Computed properties of CuMoO2I (I-4m2)

CuMoO2I was modelled from CuMoS2I (I-4m2; itself a randomly generated crystal) by replacing S by O.

How was it computed?
Structure relaxed by PBEsol in the program VASP. Relaxed separately: the machine-learned potential PET-MAD-S 1.6.

Computing times, on virtual CPUs of a shared server
Method | k-points | One run
PBEsol (VASP) | 12×12×12 | 1.8 min on 4 CPUs
PET-MAD-S 1.6 | n/a | under 1 s on 1 CPU
One run is the wall time to compute the 5-atom cell from scratch, at fixed geometry with those k-points, plus any analysis of its bands, orbitals and charges, which differs between methods.

A machine-learned potential finds that this structure, once disturbed, distorts and gains at least 140 meV per atom. The density of states is a broadened average over interpolated bands, and can be 20% or more from the value at the Fermi level itself. The formation energy's elemental references include the I2 molecule.

Where are the atoms?
The crystal is tetragonal (I-4m2). Its primitive cell in extended XYZ format, in Å:
5
Lattice="0 -3.6537 0 -3.6537 0 0 1.8269 -1.8269 -6.8002" pbc="T T T"
O 0 -1.827 -0.486
O 0 -1.827 -6.314
Cu 0 -1.827 -3.4
Mo -1.827 -1.827 0
I -1.827 -3.654 -3.4

What does the calculation predict?
Method | Formation energy (eV/atom) | Volume per atom (Å³) | Density of states at E_F (states/eV per atom)
PBEsol | −0.815 | 18.16 | 0.39
PET-MAD-S 1.6 | n/a | 15.64 | n/a

It has no band gap in PBEsol, and the states at the Fermi level are mainly Mo d. Local-orbital PBE in the program CP2K has no result, as it relaxes the crystal to another structure.

What is known of its stability?
At 0 K, PET-MAD-S 1.6 finds it unstable, with imaginary vibration at the zone centre (down to 39i cm⁻¹).